Relaxed structures from a DFT study of an adlayer of CH3CH(CH3)O on Al-terminated Al3Ti(110)

They can include metastable forms and reference structures, such as a clean host or a free molecule. Learned potentials proposed many of the starting structures, and made any amorphous part.

A slab (Al66C30H70O10Ti18), relaxed in rev-vdW-DF2 with the first 48 atoms held:
194
Lattice="10.842 0 0 -2.7105 12.9145 0 0 0 27.5" pbc="T T F"
Al 1.355 2.152 6
Al 4.066 2.152 6
Al 6.776 2.152 6
Al 9.487 2.152 6
Al -1.355 6.457 6
Al 1.355 6.457 6
Al 4.066 6.457 6
Al 6.776 6.457 6
Al -1.355 10.762 6
Al 1.355 10.762 6
Al 4.066 10.762 6
Al 6.776 10.762 6
Al 0 0 7.355
Ti 2.711 0 7.355
Al 5.421 0 7.355
Ti 8.132 0 7.355
Ti 0 4.305 7.355
Al 2.71 4.305 7.355
Ti 5.421 4.305 7.355
Al 8.132 4.305 7.355
Al 0 8.61 7.355
Ti 2.711 8.61 7.355
Al 5.421 8.61 7.355
Ti 8.131 8.61 7.355
Al 1.355 2.152 8.71
Al 4.066 2.152 8.71
Al 6.776 2.152 8.71
Al 9.487 2.152 8.71
Al -1.355 6.457 8.71
Al 1.355 6.457 8.71
Al 4.066 6.457 8.71
Al 6.776 6.457 8.71
Al -1.355 10.762 8.71
Al 1.355 10.762 8.71
Al 4.066 10.762 8.71
Al 6.776 10.762 8.71
Ti 0 0 10.066
Al 2.711 0 10.066
Ti 5.421 0 10.066
Al 8.132 0 10.066
Al 0 4.305 10.066
Ti 2.71 4.305 10.066
Al 5.421 4.305 10.066
Ti 8.132 4.305 10.066
Ti 0 8.61 10.066
Al 2.711 8.61 10.066
Ti 5.421 8.61 10.066
Al 8.131 8.61 10.066
Al 1.329 2.136 11.338
Al 6.75 2.136 11.338
Al -1.358 6.474 11.375
Al 4.063 6.474 11.375
Al -1.369 10.802 11.408
Al 1.362 10.772 11.391
Al 4.052 10.802 11.407
Al 6.782 10.772 11.391
Al 4.032 2.16 11.583
Al 9.453 2.16 11.583
Al 1.316 6.493 11.563
Al 6.737 6.493 11.563
Ti 0.017 12.871 12.728
Ti 5.438 12.871 12.728
Ti -0.059 4.277 12.772
Ti 5.362 4.277 12.772
Al 2.661 4.461 12.83
Al 8.082 4.461 12.83
Ti 2.719 8.607 12.775
Ti 8.14 8.607 12.775
Al -0.009 8.726 12.827
Al 5.412 8.726 12.827
Al 0.038 0.046 12.881
Al 5.459 0.045 12.881
Al 1.357 2.294 13.889
Al 6.777 2.294 13.889
Al -1.275 6.552 13.979
Al 4.146 6.552 13.979
Al -1.253 10.829 14.101
Al 1.468 10.771 14.101
Al 4.168 10.829 14.101
Al 6.889 10.771 14.101
O 2.725 2.414 15.153
O 8.146 2.414 15.153
Al 4.402 3.226 15.248
Al 9.823 3.225 15.247
O 0.083 6.811 15.268
O 5.504 6.811 15.268
Al 1.726 7.755 15.261
Al 7.147 7.755 15.261
O 2.859 10.879 15.474
O 8.28 10.879 15.473
H -0.114 9.155 15.946
H 5.307 9.155 15.946
H 0.941 2.098 16.144
H 6.362 2.098 16.143
H 3.662 6.826 16.179
H 9.083 6.826 16.18
H 0.574 11.733 16.32
H 5.995 11.733 16.321
H 7.543 0.25 16.45
C 1.991 2.328 16.416
C 7.412 2.328 16.415
H 1.325 4.347 16.382
H 6.746 4.347 16.382
H -2.589 12.727 16.392
H 2.832 12.727 16.392
H 2.122 0.25 16.451
C -0.723 7.128 16.45
C 4.698 7.128 16.45
H -1.756 9.017 16.518
H 3.665 9.017 16.518
C -0.749 8.626 16.676
C 4.672 8.627 16.676
C 2.679 11.668 16.68
C 8.1 11.668 16.68
H 3.593 1.033 17.005
H 9.014 1.033 17.004
O 4.711 3.116 17.025
O 10.132 3.115 17.025
C 1.938 3.712 17.036
C 7.359 3.712 17.036
O 1.832 7.928 17.047
O 7.253 7.928 17.047
C 2.506 1.071 17.065
C 7.927 1.071 17.065
H 2.927 4.166 17.117
H 8.348 4.166 17.117
C 1.268 11.41 17.106
C 6.689 11.41 17.106
H 1.164 10.329 17.233
H 6.586 10.329 17.233
H -0.802 5.245 17.44
H 4.619 5.246 17.441
H 0.749 6.049 17.54
H 6.17 6.049 17.539
H -0.802 11.131 17.519
H 4.619 11.131 17.519
C -0.322 6.216 17.569
C 5.099 6.216 17.569
H -0.397 8.899 17.669
H 5.024 8.899 17.669
C -1.831 11.265 17.827
C 3.59 11.265 17.827
H 1.469 3.7 18.022
H 6.891 3.7 18.021
H 1.024 11.917 18.049
H 6.445 11.917 18.049
H -0.118 0.826 18.051
H 5.303 0.826 18.051
H 2.188 0.912 18.099
H 7.609 0.911 18.098
H 3.242 10.331 18.276
H 8.663 10.331 18.276
C 4.441 2.793 18.394
C 9.862 2.793 18.394
H 2.698 5.825 18.384
H 8.119 5.826 18.384
C 2.217 7.961 18.413
C 7.638 7.961 18.413
H 3.372 2.567 18.501
H 8.793 2.566 18.5
H -0.59 6.633 18.545
H 4.831 6.633 18.545
H 3.22 8.421 18.468
H 8.64 8.421 18.468
H -1.861 12.036 18.61
H 3.56 12.036 18.61
C -0.212 1.556 18.855
C 5.209 1.556 18.855
C 2.354 6.584 19.09
C 7.775 6.584 19.089
H 1.197 9.835 19.07
H 6.617 9.835 19.071
H 0.796 1.822 19.205
H 6.217 1.822 19.204
H 0.303 4.265 19.442
H 5.725 4.265 19.441
H 4.003 4.716 19.392
H 9.423 4.715 19.392
C 1.323 8.789 19.361
C 6.744 8.789 19.361
C -0.725 3.877 19.455
C 4.697 3.878 19.455
H 1.411 6.243 19.536
H 6.832 6.243 19.536
H 0.331 8.332 19.486
H 5.752 8.331 19.486
H 4.682 1.08 19.698
H 10.103 1.08 19.698
H 3.089 6.662 19.905
H 8.51 6.662 19.905
H 4.54 3.399 20.435
H 9.96 3.398 20.435
H 1.808 8.781 20.351
H 7.228 8.78 20.351

A slab (Al66C30H70O10Ti18), relaxed in rev-vdW-DF2 with the first 48 atoms held:
194
Lattice="10.842 0 0 -2.7105 12.9145 0 0 0 27.5" pbc="T T F"
Al 1.355 2.152 6
Al 4.066 2.152 6
Al 6.776 2.152 6
Al 9.487 2.152 6
Al -1.355 6.457 6
Al 1.355 6.457 6
Al 4.066 6.457 6
Al 6.776 6.457 6
Al -1.355 10.762 6
Al 1.355 10.762 6
Al 4.066 10.762 6
Al 6.776 10.762 6
Al 0 0 7.355
Ti 2.711 0 7.355
Al 5.421 0 7.355
Ti 8.132 0 7.355
Ti 0 4.305 7.355
Al 2.71 4.305 7.355
Ti 5.421 4.305 7.355
Al 8.132 4.305 7.355
Al 0 8.61 7.355
Ti 2.711 8.61 7.355
Al 5.421 8.61 7.355
Ti 8.131 8.61 7.355
Al 1.355 2.152 8.71
Al 4.066 2.152 8.71
Al 6.776 2.152 8.71
Al 9.487 2.152 8.71
Al -1.355 6.457 8.71
Al 1.355 6.457 8.71
Al 4.066 6.457 8.71
Al 6.776 6.457 8.71
Al -1.355 10.762 8.71
Al 1.355 10.762 8.71
Al 4.066 10.762 8.71
Al 6.776 10.762 8.71
Ti 0 0 10.066
Al 2.711 0 10.066
Ti 5.421 0 10.066
Al 8.132 0 10.066
Al 0 4.305 10.066
Ti 2.71 4.305 10.066
Al 5.421 4.305 10.066
Ti 8.132 4.305 10.066
Ti 0 8.61 10.066
Al 2.711 8.61 10.066
Ti 5.421 8.61 10.066
Al 8.131 8.61 10.066
Al 1.33 2.132 11.335
Al 6.751 2.132 11.335
Al -1.358 6.469 11.371
Al 4.064 6.469 11.371
Al -1.368 10.799 11.409
Al 1.36 10.769 11.393
Al 4.053 10.799 11.409
Al 6.781 10.769 11.393
Al 4.034 2.155 11.582
Al 9.456 2.155 11.582
Al 1.319 6.487 11.564
Al 6.74 6.487 11.564
Ti 0.018 12.866 12.733
Ti 5.439 12.866 12.733
Ti -0.059 4.269 12.775
Ti 5.362 4.269 12.775
Al 2.663 4.446 12.833
Al 8.084 4.446 12.833
Ti 2.717 8.6 12.772
Ti 8.138 8.6 12.772
Al -0.01 8.717 12.828
Al 5.411 8.717 12.828
Al 0.039 0.031 12.882
Al 5.46 0.031 12.882
Al 1.345 2.28 13.882
Al 6.766 2.28 13.882
Al -1.295 6.546 13.968
Al 4.126 6.545 13.968
Al -1.251 10.816 14.105
Al 1.469 10.758 14.105
Al 4.17 10.816 14.105
Al 6.89 10.758 14.105
O 2.722 2.351 15.136
O 8.143 2.351 15.136
Al 4.398 3.164 15.238
Al 9.819 3.164 15.238
O 0.077 6.765 15.247
O 5.497 6.765 15.248
Al 1.716 7.716 15.249
Al 7.137 7.716 15.249
O 2.865 10.837 15.479
O 8.286 10.837 15.479
H -0.123 9.096 15.955
H 5.298 9.097 15.956
H 0.943 2.006 16.129
H 6.364 2.006 16.129
H 3.657 6.76 16.168
H 9.078 6.76 16.168
H 0.576 11.635 16.345
H 5.997 11.635 16.345
H 2.142 0.161 16.396
H 7.562 0.161 16.396
C 1.993 2.237 16.401
C 7.414 2.237 16.401
H 1.322 4.253 16.397
H 6.743 4.253 16.397
C -0.727 7.062 16.437
C 4.694 7.062 16.437
H -2.598 12.665 16.43
H 2.823 12.665 16.43
H -1.764 8.948 16.522
H 3.657 8.948 16.522
C -0.757 8.558 16.679
C 4.664 8.558 16.679
C 2.681 11.601 16.701
C 8.102 11.601 16.701
H 3.606 0.945 16.971
H 9.027 0.944 16.971
C 2.518 0.974 17.027
C 7.939 0.974 17.027
O 4.71 3.028 17.012
O 10.131 3.028 17.012
C 1.937 3.611 17.043
C 7.358 3.611 17.043
O 1.824 7.867 17.038
O 7.245 7.867 17.038
H 2.924 4.067 17.127
H 8.345 4.067 17.127
C 1.275 11.32 17.128
C 6.696 11.32 17.128
H 1.187 10.237 17.252
H 6.607 10.237 17.252
H -0.796 5.165 17.405
H 4.625 5.165 17.405
H 0.754 5.972 17.504
H 6.175 5.972 17.504
C -0.317 6.135 17.542
C 5.104 6.135 17.542
H -0.796 11.052 17.527
H 4.625 11.052 17.528
H -0.407 8.822 17.675
H 5.014 8.822 17.675
C -1.823 11.189 17.842
C 3.598 11.189 17.842
H 1.47 3.587 18.029
H 6.892 3.587 18.029
H -0.105 0.739 18.052
H 5.316 0.739 18.053
H 2.197 0.796 18.057
H 7.617 0.796 18.057
H 1.026 11.823 18.072
H 6.447 11.823 18.072
H 2.703 5.752 18.342
H 8.124 5.752 18.342
H 3.248 10.255 18.291
H 8.669 10.255 18.291
C 4.442 2.702 18.381
C 9.863 2.702 18.381
C 2.209 7.883 18.405
C 7.63 7.884 18.405
H 3.377 2.455 18.486
H 8.798 2.455 18.485
H -0.581 6.539 18.524
H 4.84 6.539 18.524
H 3.208 8.349 18.465
H 8.63 8.349 18.465
H -1.846 11.957 18.627
H 3.575 11.957 18.628
C -0.192 1.479 18.847
C 5.229 1.479 18.848
C 2.356 6.498 19.061
C 7.777 6.498 19.06
H 1.178 9.742 19.091
H 6.599 9.742 19.091
H 0.819 1.757 19.179
H 6.24 1.757 19.179
C -0.746 3.795 19.436
C 4.676 3.795 19.436
H 0.277 4.195 19.427
H 5.699 4.195 19.427
H 3.972 4.624 19.36
H 9.393 4.623 19.36
C 1.312 8.692 19.366
C 6.733 8.692 19.366
H 1.417 6.144 19.505
H 6.838 6.144 19.505
H 0.322 8.228 19.486
H 5.743 8.228 19.486
H 4.717 1.011 19.704
H 10.138 1.011 19.704
H 3.093 6.569 19.875
H 8.514 6.569 19.875
H 4.516 3.322 20.419
H 9.937 3.322 20.419
H 1.798 8.673 20.355
H 7.219 8.673 20.355

A slab (Al66C30H70O10Ti18), relaxed in rev-vdW-DF2 with the first 48 atoms held:
194
Lattice="10.842 0 0 -2.7105 12.9145 0 0 0 27.5" pbc="T T F"
Al 1.355 2.152 6
Al 4.066 2.152 6
Al 6.776 2.152 6
Al 9.487 2.152 6
Al -1.355 6.457 6
Al 1.355 6.457 6
Al 4.066 6.457 6
Al 6.776 6.457 6
Al -1.355 10.762 6
Al 1.355 10.762 6
Al 4.066 10.762 6
Al 6.776 10.762 6
Al 0 0 7.355
Ti 2.711 0 7.355
Al 5.421 0 7.355
Ti 8.132 0 7.355
Ti 0 4.305 7.355
Al 2.71 4.305 7.355
Ti 5.421 4.305 7.355
Al 8.132 4.305 7.355
Al 0 8.61 7.355
Ti 2.711 8.61 7.355
Al 5.421 8.61 7.355
Ti 8.131 8.61 7.355
Al 1.355 2.152 8.71
Al 4.066 2.152 8.71
Al 6.776 2.152 8.71
Al 9.487 2.152 8.71
Al -1.355 6.457 8.71
Al 1.355 6.457 8.71
Al 4.066 6.457 8.71
Al 6.776 6.457 8.71
Al -1.355 10.762 8.71
Al 1.355 10.762 8.71
Al 4.066 10.762 8.71
Al 6.776 10.762 8.71
Ti 0 0 10.066
Al 2.711 0 10.066
Ti 5.421 0 10.066
Al 8.132 0 10.066
Al 0 4.305 10.066
Ti 2.71 4.305 10.066
Al 5.421 4.305 10.066
Ti 8.132 4.305 10.066
Ti 0 8.61 10.066
Al 2.711 8.61 10.066
Ti 5.421 8.61 10.066
Al 8.131 8.61 10.066
Al 1.312 2.14 11.338
Al 6.737 2.14 11.349
Al -1.356 6.47 11.384
Al 4.067 6.475 11.375
Al -1.369 10.802 11.396
Al 1.367 10.769 11.385
Al 4.051 10.803 11.395
Al 6.789 10.777 11.379
Al 4.01 2.164 11.595
Al 9.433 2.163 11.587
Al 1.314 6.487 11.569
Al 6.739 6.484 11.592
Ti 0.016 12.856 12.699
Ti 5.437 12.86 12.703
Ti -0.029 4.24 12.82
Ti 5.391 4.242 12.817
Al 2.687 4.491 12.829
Al 8.114 4.455 12.841
Ti 2.718 8.61 12.786
Ti 8.146 8.631 12.767
Al -0.006 8.719 12.825
Al 5.407 8.749 12.813
Al 0.038 0.102 12.874
Al 5.454 0.092 12.872
Al 1.598 2.266 13.907
Al 6.957 2.255 13.938
Al 4.234 6.548 13.982
Al -1.278 6.567 14.001
Al -1.279 10.835 14.073
Al 1.439 10.796 14.08
Al 6.861 10.807 14.066
Al 4.132 10.864 14.085
O 2.85 2.418 15.321
O 0.042 6.856 15.33
O 5.549 6.973 15.277
Al 1.71 7.774 15.259
Al 7.179 7.92 15.254
O 8.216 2.347 15.353
Al 9.883 3.19 15.374
Al 4.484 3.329 15.417
O 2.79 11.049 15.435
O 8.222 11.039 15.41
H 1.43 4.708 15.918
H 6.904 4.728 15.899
H 5.316 9.373 15.866
H 0.005 9.222 16.001
H 0.428 0.041 16.115
H 0.969 2.447 16.112
H 6.352 2.473 16.137
H 3.685 7.04 16.114
H 6.14 12.775 16.096
H 5.666 0.056 16.199
H 0.568 12.471 16.19
H 9.052 6.956 16.262
C 4.706 7.354 16.408
H -1.69 9.174 16.43
H 3.649 9.229 16.392
C 1.984 2.704 16.463
C 7.369 2.708 16.493
C -0.744 7.235 16.509
C 8.137 12.002 16.495
C 4.658 8.858 16.585
C 2.647 11.965 16.555
C 1.978 4.194 16.726
C 7.414 4.205 16.726
C -0.718 8.743 16.683
H 2.991 4.617 16.767
H 8.44 4.586 16.796
H 6.24 11.15 16.831
C 6.676 12.159 16.832
H 0.885 10.888 16.95
C 1.187 11.943 16.928
O 1.882 7.922 17.038
O 7.246 8.166 17.02
O 10.075 3.09 17.17
O 4.787 3.303 17.218
H 1.747 0.782 17.351
H 7.137 0.794 17.4
H -0.9 11.264 17.443
H 3.338 1.485 17.53
H -0.748 5.354 17.503
H 4.557 5.536 17.507
H 4.541 11.448 17.501
C 2.28 1.711 17.551
C 7.57 1.765 17.645
H 6.124 6.319 17.606
C 5.056 6.503 17.588
H 4.977 9.167 17.577
H 1.496 4.434 17.674
H 6.899 4.455 17.653
H 0.724 6.292 17.72
C -0.355 6.36 17.665
H -0.442 9.038 17.693
C -1.936 11.482 17.694
C 3.482 11.522 17.745
H 8.623 1.629 17.843
H 6.538 12.588 17.83
H 1.009 12.366 17.924
H 3.139 10.547 18.102
H 8.44 10.564 18.051
H 4.943 1.065 18.418
C 2.261 8.091 18.394
C 7.586 8.329 18.384
H 3.268 8.543 18.408
H 8.597 8.767 18.43
H 0.014 0.982 18.457
H 2.003 2.069 18.546
H 7.074 2.146 18.539
H 4.766 6.991 18.523
H -1.946 12.2 18.524
C -0.498 3.098 18.57
C 4.502 3.213 18.621
H 2.772 5.955 18.644
H 7.994 6.191 18.564
H -0.734 6.761 18.612
H 3.37 12.238 18.571
H 0.474 3.602 18.73
H 1.195 10.003 18.729
H 6.502 10.241 18.687
H 3.435 3.465 18.766
C 10.477 1.692 19.188
C 4.747 1.793 19.207
H 9.221 4.899 19.2
C 2.374 6.79 19.226
C 7.672 7.022 19.195
C 1.369 9.039 19.216
C 6.674 9.279 19.183
H 5.021 5.217 19.44
H 5.7 8.817 19.405
H 8.367 3.367 19.48
C 9.349 3.852 19.466
H 6.351 4.035 19.509
H 0.397 8.579 19.453
H 9.519 1.319 19.578
C 5.262 4.163 19.567
H 1.41 6.488 19.659
H 6.716 6.75 19.66
H 3.878 1.449 19.789
H 5.614 1.783 19.883
H 0.34 1.724 20.035
H 8.407 7.144 20.007
H 3.063 6.971 20.067
H 7.163 9.485 20.149
H 1.876 9.237 20.175
H 9.747 3.82 20.494
H 4.962 3.887 20.591

A slab (Al66C30H70O10Ti18), relaxed in rev-vdW-DF2 with the first 48 atoms held:
194
Lattice="10.842 0 0 -2.7105 12.9145 0 0 0 27.5" pbc="T T F"
Al 1.355 2.152 6
Al 4.066 2.152 6
Al 6.776 2.152 6
Al 9.487 2.152 6
Al -1.355 6.457 6
Al 1.355 6.457 6
Al 4.066 6.457 6
Al 6.776 6.457 6
Al -1.355 10.762 6
Al 1.355 10.762 6
Al 4.066 10.762 6
Al 6.776 10.762 6
Al 0 0 7.355
Ti 2.711 0 7.355
Al 5.421 0 7.355
Ti 8.132 0 7.355
Ti 0 4.305 7.355
Al 2.71 4.305 7.355
Ti 5.421 4.305 7.355
Al 8.132 4.305 7.355
Al 0 8.61 7.355
Ti 2.711 8.61 7.355
Al 5.421 8.61 7.355
Ti 8.131 8.61 7.355
Al 1.355 2.152 8.71
Al 4.066 2.152 8.71
Al 6.776 2.152 8.71
Al 9.487 2.152 8.71
Al -1.355 6.457 8.71
Al 1.355 6.457 8.71
Al 4.066 6.457 8.71
Al 6.776 6.457 8.71
Al -1.355 10.762 8.71
Al 1.355 10.762 8.71
Al 4.066 10.762 8.71
Al 6.776 10.762 8.71
Ti 0 0 10.066
Al 2.711 0 10.066
Ti 5.421 0 10.066
Al 8.132 0 10.066
Al 0 4.305 10.066
Ti 2.71 4.305 10.066
Al 5.421 4.305 10.066
Ti 8.132 4.305 10.066
Ti 0 8.61 10.066
Al 2.711 8.61 10.066
Ti 5.421 8.61 10.066
Al 8.131 8.61 10.066
Al 4.065 2.158 11.347
Al 4.1 10.733 11.307
Al 9.485 2.167 11.365
Al -1.344 6.497 11.411
Al 1.347 6.475 11.399
Al 4.075 6.491 11.408
Al 6.769 6.468 11.391
Al -1.326 10.742 11.36
Al 1.389 2.186 11.585
Al 6.809 2.185 11.589
Al 1.397 10.774 11.574
Al 6.814 10.771 11.587
Ti 2.701 8.57 12.717
Ti 8.121 8.561 12.719
Al 0.022 0.146 12.825
Al 5.433 0.142 12.839
Ti -0.01 4.33 12.781
Ti 5.413 4.323 12.782
Al 2.712 4.447 12.849
Al 5.384 8.636 12.826
Ti 0.025 12.846 12.813
Ti 5.459 12.867 12.799
Al 8.138 4.454 12.851
Al -0.039 8.683 12.875
Al 3.998 10.89 13.823
Al 4.028 2.245 13.903
Al 9.42 2.249 13.945
Al -1.53 10.916 13.949
Al 1.282 6.541 14.12
Al 4.01 6.528 14.146
Al 6.699 6.544 14.112
Al 9.461 6.531 14.161
O 2.617 2.351 15.139
O 2.646 10.706 15.109
O 8.075 2.469 15.24
Al 0.992 3.32 15.159
Al 6.406 3.319 15.191
O 7.957 10.832 15.255
Al 0.966 11.543 15.253
Al 6.364 11.834 15.344
O -0.012 6.806 15.539
O 5.346 6.786 15.507
H 5.249 9.774 15.682
H 2.72 4.678 15.96
H 8.083 4.827 16.04
H 8.996 8.561 15.982
H 4.226 12.785 15.951
H 4.451 2.342 16.073
H 9.909 2.583 16.135
H 3.897 8.767 16.104
H -0.463 9.646 16.128
C 3.409 2.627 16.338
H 4.416 4.523 16.322
C 8.867 2.822 16.42
H 9.801 4.756 16.392
H 2.339 7.653 16.37
C 4.409 9.692 16.393
C 3.356 10.784 16.396
H 7.772 6.967 16.538
C 3.435 4.125 16.592
C -1.435 9.392 16.569
C 8.426 10.522 16.606
H 2.592 12.768 16.589
C 8.835 4.32 16.668
C 3.572 12.277 16.67
H 5.971 5.446 16.936
H 0.951 5.683 16.949
C 5.709 6.512 16.89
C 0.485 6.679 16.91
H 6.766 8.371 16.873
H -0.994 12.131 16.899
O 6.254 3.31 16.983
O 0.883 3.378 16.953
H 1.097 8.741 17.026
C 1.539 7.741 17.117
H 7.545 10.149 17.119
H 2.634 10.441 17.122
O 0.878 11.404 17.062
O 6.139 11.718 17.144
H 8.144 12.606 17.074
C 6.945 7.33 17.164
H 3.58 0.734 17.318
H 1.956 1.42 17.334
C -1.97 11.812 17.26
H 9.142 0.961 17.43
C 3.014 1.664 17.422
H 4.828 9.567 17.391
H 7.506 1.599 17.52
C 8.556 1.877 17.542
H 3.202 4.372 17.624
H 3.653 6.37 17.567
H 9.26 6.764 17.627
H -1.268 9.054 17.596
H 8.605 4.566 17.705
H 3.926 12.477 17.681
C 4.608 6.774 17.907
C -0.57 6.764 18.024
H 1.975 7.636 18.121
H 4.473 7.836 18.13
H 7.25 7.289 18.22
C 5.854 3.426 18.338
C 0.547 3.494 18.325
H -1.917 11.681 18.348
H 5.356 1.289 18.394
H 0.075 1.353 18.43
H 3.204 2.077 18.418
H 4.863 3.908 18.365
H -0.449 3.964 18.385
C 0.735 11.068 18.444
H 8.789 2.325 18.514
H 6.484 9.25 18.549
H -0.075 10.318 18.516
C 5.854 11.38 18.5
H -0.437 7.673 18.628
H 4.787 11.097 18.563
H -0.487 5.914 18.709
H 2.342 9.521 18.705
H 6.946 5.296 18.821
H 1.689 5.361 18.769
H 4.87 6.267 18.849
H -0.472 12.846 18.99
C 5.703 2.078 19.067
C 0.431 2.155 19.081
C 6.593 10.172 19.12
C 6.754 4.301 19.232
C 1.483 4.369 19.187
C 1.964 10.446 19.151
H 2.787 11.172 19.224
H 8.083 0.453 19.311
H 7.664 10.361 19.287
H 7.718 3.816 19.44
H 2.442 3.866 19.383
C 0.351 12.241 19.365
H 1.385 1.847 19.525
H 6.646 1.757 19.527
C 6.027 12.519 19.512
H 1.216 12.895 19.542
H 7.066 12.871 19.553
H 4.967 2.183 19.881
H -0.29 2.269 19.907
H 6.137 9.99 20.106
H 6.241 4.431 20.199
H 0.994 4.516 20.164
H 1.655 10.201 20.179
H 0.047 11.823 20.338
H 5.765 12.132 20.509

A slab (Al66C36H84O12Ti18), relaxed in rev-vdW-DF2 with the first 48 atoms held:
216
Lattice="10.842 0 0 -2.7105 12.9145 0 0 0 27.5" pbc="T T F"
Al 1.355 2.152 6
Al 4.066 2.152 6
Al 6.776 2.152 6
Al 9.487 2.152 6
Al -1.355 6.457 6
Al 1.355 6.457 6
Al 4.066 6.457 6
Al 6.776 6.457 6
Al -1.355 10.762 6
Al 1.355 10.762 6
Al 4.066 10.762 6
Al 6.776 10.762 6
Al 0 0 7.355
Ti 2.711 0 7.355
Al 5.421 0 7.355
Ti 8.132 0 7.355
Ti 0 4.305 7.355
Al 2.71 4.305 7.355
Ti 5.421 4.305 7.355
Al 8.132 4.305 7.355
Al 0 8.61 7.355
Ti 2.711 8.61 7.355
Al 5.421 8.61 7.355
Ti 8.131 8.61 7.355
Al 1.355 2.152 8.71
Al 4.066 2.152 8.71
Al 6.776 2.152 8.71
Al 9.487 2.152 8.71
Al -1.355 6.457 8.71
Al 1.355 6.457 8.71
Al 4.066 6.457 8.71
Al 6.776 6.457 8.71
Al -1.355 10.762 8.71
Al 1.355 10.762 8.71
Al 4.066 10.762 8.71
Al 6.776 10.762 8.71
Ti 0 0 10.066
Al 2.711 0 10.066
Ti 5.421 0 10.066
Al 8.132 0 10.066
Al 0 4.305 10.066
Ti 2.71 4.305 10.066
Al 5.421 4.305 10.066
Ti 8.132 4.305 10.066
Ti 0 8.61 10.066
Al 2.711 8.61 10.066
Ti 5.421 8.61 10.066
Al 8.131 8.61 10.066
Al 4.05 2.131 11.33
Al 9.449 2.153 11.318
Al 6.761 6.435 11.33
Al 1.317 6.458 11.318
Al -1.371 10.74 11.332
Al 4.027 10.763 11.316
Al 1.271 2.097 11.553
Al 6.704 2.114 11.553
Al 3.981 6.402 11.552
Al 9.415 6.419 11.554
Al 1.283 10.724 11.552
Al 6.692 10.707 11.553
Ti 2.74 0.054 12.773
Ti 8.155 0.067 12.766
Al 2.752 3.922 12.84
Ti 0.022 4.371 12.767
Ti 5.45 4.359 12.772
Al 5.463 8.222 12.839
Ti 2.734 8.677 12.766
Ti 8.16 8.663 12.773
Al 8.173 12.535 12.838
Al 8.175 3.987 12.865
Al 0.044 8.296 12.864
Al 2.755 12.595 12.865
Al 4.404 1.904 13.931
Al 9.934 1.861 13.876
Al 1.8 6.165 13.874
Al 7.114 6.209 13.932
Al -1.027 10.514 13.935
Al 4.523 10.469 13.871
Al 7.206 0.926 15.272
Al -0.925 5.233 15.275
Al 1.781 9.539 15.267
Al 1.923 0.909 15.361
O 0.209 1.562 15.366
O 5.574 1.744 15.386
Al 4.632 5.21 15.357
O 2.917 5.862 15.363
O 8.285 6.054 15.388
Al 7.346 9.514 15.368
O 5.632 10.166 15.366
O 0.148 10.356 15.387
H 0.927 4.167 15.515
H 3.632 8.473 15.505
H 6.347 12.779 15.513
H 9.104 3.297 15.744
H 6.602 4.152 15.741
H 0.967 7.6 15.743
H 3.683 11.906 15.737
H 1.177 12.763 15.74
H 3.703 3.509 15.834
H 6.412 7.819 15.836
H -1.525 8.457 15.755
H -1.721 12.124 15.84
H 2.047 2.993 15.996
H 4.754 7.296 15.969
H 7.466 11.6 15.979
C 3.855 7.79 16.337
C 6.567 12.094 16.345
C 1.144 3.486 16.351
C 0.082 2.436 16.529
H 7.502 2.896 16.535
C 2.792 6.741 16.522
C 5.503 11.045 16.525
H 2.079 11.507 16.529
H 8.994 1.76 16.614
C 5.461 2.518 16.621
C 9.484 2.734 16.616
C 6.606 3.491 16.621
H 0.863 6.064 16.616
C 8.169 6.823 16.625
C 1.352 7.039 16.614
H -0.631 7.202 16.555
C -1.528 7.796 16.634
H 3.573 10.369 16.606
C 0.038 11.129 16.623
C 4.063 11.343 16.61
C 1.183 12.102 16.62
H 3.489 1.993 16.681
C 4.048 2.927 16.705
H 6.194 6.302 16.679
C 6.756 7.235 16.707
H -1.936 10.608 16.687
C -1.375 11.54 16.71
O 7.431 0.811 17.105
O -0.704 5.118 17.109
O 2.009 9.422 17.099
O 2.138 0.954 17.206
H 1.392 4.057 17.244
O 4.847 5.258 17.2
H 4.114 8.357 17.23
O 7.556 9.565 17.212
H 6.823 12.659 17.239
H 0.306 1.822 17.398
H 5.606 1.799 17.429
H 3.019 6.13 17.393
H 8.31 6.102 17.431
H 0.183 10.41 17.43
H 5.726 10.434 17.397
H 9.192 3.255 17.515
H 6.67 4.091 17.524
H 1.065 7.561 17.513
H -1.473 8.396 17.538
H 3.77 11.863 17.509
H 1.251 12.702 17.523
H 3.772 3.449 17.61
H 6.479 7.754 17.612
H -1.648 12.062 17.615
C 7.394 1.143 18.475
C 2.066 1.384 18.546
C -0.741 5.45 18.48
C 4.773 5.685 18.541
C 1.977 9.758 18.469
H 7.065 2.198 18.594
H 1.73 2.443 18.575
H -1.072 6.504 18.599
H 4.438 6.744 18.571
C 7.48 9.99 18.553
H 1.657 10.816 18.586
H 7.133 11.046 18.585
H 9.525 1.622 18.75
H 4.111 10.222 18.741
H 5.499 0.062 18.775
H 8.208 4.363 18.78
H 2.87 4.621 18.845
H 1.389 5.934 18.755
H 0.075 8.688 18.77
H 0.165 0.317 18.857
H 4.217 1.833 18.871
H 6.924 6.132 18.87
H 5.586 8.911 18.865
H -1.213 10.456 18.877
C 8.73 1.034 19.208
C 0.595 5.344 19.213
C 3.312 9.639 19.2
C 6.432 0.269 19.3
C 3.375 1.323 19.342
H 0.913 4.292 19.28
C 9.141 4.574 19.305
C 6.08 5.622 19.34
H 3.621 8.584 19.264
C 1.008 8.894 19.297
H 6.335 12.896 19.274
C 1.081 0.56 19.395
C 3.785 4.861 19.386
C 6.504 9.154 19.4
C -2.052 9.942 19.35
H 3.653 0.278 19.537
H 6.358 4.576 19.535
H -1.766 8.899 19.55
H 9.616 3.616 19.563
H 1.474 7.933 19.56
H 4.194 12.224 19.556
H 4.249 3.916 19.704
H 6.977 8.211 19.71
H -1.164 12.532 19.715
H 6.187 0.78 20.244
H 8.601 1.397 20.24
H 8.894 5.086 20.249
H 0.464 5.708 20.245
H 0.763 9.411 20.237
H 3.187 10.002 20.233
H 0.804 1.122 20.301
H 3.204 1.796 20.323
H 3.508 5.42 20.294
H 5.908 6.095 20.321
H 6.229 9.707 20.312
H 8.615 10.417 20.329
